Relaxed structures from a DFT study of W on Al's site in a stack of amorphous Al2O3 between W(110) electrodes with 6.2 more O per nm²

They can include metastable forms and reference structures, such as a clean host or a free molecule. Learned potentials proposed many of the starting structures, and made any amorphous part.

A periodic cell (Al66O113W80), relaxed in r2SCAN:
259
Lattice="10.3903 0 0 -0.9665 10.9352 0 0.2203 -0.4904 27.9733" pbc="T T T"
W 0.201 5.753 0
W 5.234 6.987 0.039
W 5.074 9.637 0.009
W 3.174 2.253 0.127
W 0.562 2.885 0.055
W 5.691 4.189 0.087
W 2.688 7.668 0.074
W 6.577 8.025 2.136
W 8.992 10.097 2.131
W 4.643 0.514 2.202
W 1.996 1.205 2.231
W 9.691 1.913 2.18
W 7.071 2.555 2.215
W 4.378 3.262 2.236
W 1.719 3.968 2.192
W 9.452 4.641 2.165
W 6.806 5.288 2.187
W 1.481 6.689 2.194
W 9.241 7.367 2.168
W 1.25 9.421 2.173
W 6.309 10.75 2.155
W 4.139 5.981 2.256
W 3.902 8.719 2.25
W 0.753 0.185 4.43
W 8.5 0.861 4.426
W 8.243 3.603 4.441
W 0.276 5.647 4.429
W 8.014 6.324 4.408
W 0.034 8.388 4.417
W 7.771 9.067 4.385
W 5.114 9.749 4.418
W 5.823 1.557 4.462
W 3.175 2.226 4.468
W 0.522 2.919 4.452
W 5.601 4.277 4.474
W 2.942 4.957 4.464
W 5.358 7.001 4.452
W 2.682 7.707 4.453
W 2.44 10.438 4.471
W 9.242 7.364 6.616
W 6.584 8.055 6.593
W 6.32 10.803 6.627
W 4.652 0.525 6.725
W 9.684 1.897 6.672
W 7.063 2.594 6.708
W 1.74 3.938 6.72
W 9.474 4.628 6.678
W 6.82 5.303 6.722
W 4.143 5.995 6.718
W 1.511 6.641 6.67
W 3.889 8.742 6.685
W 1.244 9.438 6.687
W 8.98 10.111 6.66
W 1.97 1.196 6.751
W 4.376 3.291 6.752
W 7.833 9.078 8.746
W 3.203 2.217 8.833
W 0.138 5.657 8.803
W 5.463 7.167 8.812
W 2.624 7.779 8.814
W 0.017 8.258 8.769
W 5.275 9.732 8.792
W 8.465 0.933 8.887
W 5.769 1.569 8.917
W 0.422 2.827 8.919
W 7.98 6.379 8.856
W 0.722 0.181 9.018
W 8.226 3.631 9.01
W 5.633 4.254 8.964
W 2.425 10.365 9.098
W 2.918 4.911 9.21
O 3.844 6.679 9.998
O 2.01 3.2 10.128
O 6.811 0.429 10.234
O 9.317 9.405 10.192
O -0.301 4.202 10.329
O 10.005 1.282 10.448
O 6.578 6.262 10.353
O 2.011 -0.18 10.54
O 4.227 1.185 10.454
O 7.026 3.627 10.589
O 2.682 8.904 10.802
Al 4.358 8.288 11.009
O 2.549 5.132 11.238
Al 0.983 4.24 11.624
Al 6.9 -0.067 11.912
Al 8.771 9.506 11.906
Al 1.241 9.575 11.9
O 8.236 7.863 12.086
O 8.596 -0.149 12.199
Al 4.065 1.108 12.244
Al 4.023 5.348 12.189
Al 6.816 6.72 12.178
O 4.917 6.93 12.198
O 5.249 9.289 12.197
Al 9.79 1.393 12.327
Al 7.219 3.856 12.412
O 0.792 2.679 12.528
O 5.341 4.254 12.528
O 0.745 7.932 12.475
O 8.018 5.459 12.599
O 8.339 2.449 12.711
O 0.438 5.521 12.759
Al 9.48 6.679 12.783
O -0.309 10.305 12.793
O 5.75 0.856 12.917
O 2.377 10.552 12.93
O 3.498 2.549 13.162
Al 1.781 6.768 13.372
O 3.024 5.506 13.624
Al 4.998 8.223 13.662
O 3.209 8.124 13.834
Al 1.855 2.544 13.916
Al 4.944 3.39 14.126
O 6.448 7.223 14.057
O 9.856 1.095 14.199
O 6.789 3.61 14.276
Al 8.406 2.08 14.502
O 9.273 7.354 14.482
Al 2.451 9.575 14.456
Al 0.697 -0.129 14.74
Al 5.765 0.334 14.671
O 5.389 9.566 14.822
O 2.038 1.094 14.895
O 0.832 9.284 15.01
O 4.883 1.881 15.213
O 1.51 3.718 15.213
O 1.468 6.61 15.179
Al 7.702 7.324 15.282
O 7.196 1.126 15.443
Al 2.58 5.168 15.37
O 8.989 3.457 15.481
O 4.23 4.379 15.457
Al 0.221 7.732 15.613
O 3.299 10.567 15.628
Al 7.524 4.389 15.706
Al 3.361 1.116 16.092
O 7.912 5.95 16.345
Al 0.111 3.592 16.374
O 7.358 8.667 16.4
Al 5.667 9.136 16.538
O -0.787 10.537 16.453
Al 6.157 1.998 16.703
O 6.362 3.73 16.799
O 4.501 8.008 17.136
Al 4.682 4.215 17.179
O 2.823 5.294 17.238
O 9.751 7.801 17.171
O 0.135 5.109 17.265
O 0.147 2.297 17.44
Al 8.739 9.288 17.358
O 4.418 2.268 17.511
O 2.422 0.723 17.573
Al 0.523 0.715 17.923
O 5.372 10.217 17.929
Al 9.096 6.119 17.958
O 7.143 1.694 18.096
Al 3.757 6.707 18.062
O 5.201 5.597 18.204
O 2.425 8.293 18.389
O 8.251 10.53 18.485
Al 1.454 5.277 18.563
Al 3.9 9.331 18.609
O 8.212 4.587 18.72
Al 3.551 1.31 18.77
Al 7.648 0.23 18.943
O 7.827 6.967 19.101
Al 7.703 2.967 19.21
Al 6.639 5.408 19.279
O 0.232 6.448 19.296
Al 1.018 8.08 19.446
O 2.923 6.068 19.549
O 4.195 -0.118 19.624
O -0.038 9.391 19.65
O 0.965 1.105 19.741
O 6.084 3.608 19.747
O 0.939 4.106 19.809
O 4.592 8.287 19.932
O 3.332 2.579 19.952
O 8.487 1.68 20.092
Al 1.579 2.608 20.389
O 6.189 10.562 20.617
Al 0.89 -0.301 20.836
Al -0.161 5.246 20.848
Al 3.372 7.22 20.789
Al 7.875 7.168 20.882
Al 4.837 3.188 20.954
O 6.492 6.013 21.007
O 1.81 8.009 21.09
Al 5.521 9.051 21.289
Al 4.029 0.072 21.446
Al 8.343 0.682 21.496
O 9.057 4.122 21.466
O 9.472 6.833 21.531
O 3.946 4.545 21.787
O 9.82 -0.26 21.877
O 2.277 0.19 21.927
O 4.846 1.614 21.876
O 7.18 8.494 21.873
O 1.16 5.587 22.034
O 4.023 9.67 22.148
O 1.665 2.776 22.159
O 6.183 3.762 22.348
O 4.377 7.151 22.26
Al 5.401 5.548 22.386
Al 0.727 7.34 22.37
Al 2.33 4.397 22.501
Al 7.937 3.512 22.559
O 7.618 1.737 22.702
Al 8.492 9.174 23.106
O -0.098 8.692 23.197
Al 5.904 2.053 23.282
Al 1.535 1.345 23.382
Al 3.636 8.434 23.498
O 2.163 7.278 23.74
O 5.924 5.867 24.07
O 0.027 2.169 24.209
O 2.577 4.551 24.243
O 7.591 10.442 24.163
O 5.716 0.524 24.259
O 3.091 1.663 24.271
O 8.046 3.835 24.321
O 8.144 7.811 24.345
O 5.296 8.666 24.367
O 2.557 9.685 24.398
O 0.956 -0.052 24.455
O 5.287 3.157 24.64
O -0.091 5.361 24.664
Al 0.801 9.272 24.737
Al 5.952 10.297 24.826
Al 4.077 0.329 24.905
Al 9.727 3.646 24.926
Al 1.598 6.037 24.913
Al 6.507 7.348 24.901
Al 3.545 3.255 24.984
Al 9.771 0.595 25.09
Al 6.506 4.5 25.204
Al 9.217 6.724 25.349
O 0.397 7.627 25.575
O 7.677 5.858 25.869
O 8.686 1.601 26.185
O 5.158 4.909 26.549
O 6.889 -0.323 26.602
O 2.781 3.043 26.557
O 2.185 5.774 26.596
O 6.35 7.946 26.636
O 1.055 9.697 26.633
O 8.792 10.221 26.553
O 4.27 0.527 26.651
O 10.2 3.629 26.675
W 0.246 7.887 27.726
W 8.372 2.964 27.84
W 8.646 0.383 27.868
W 3.227 4.501 27.936
W 8.235 5.799 27.894
W 8.123 8.457 27.922
W 0.893 -0.205 27.967
W 5.958 1.034 27.958
W 2.667 9.799 27.959
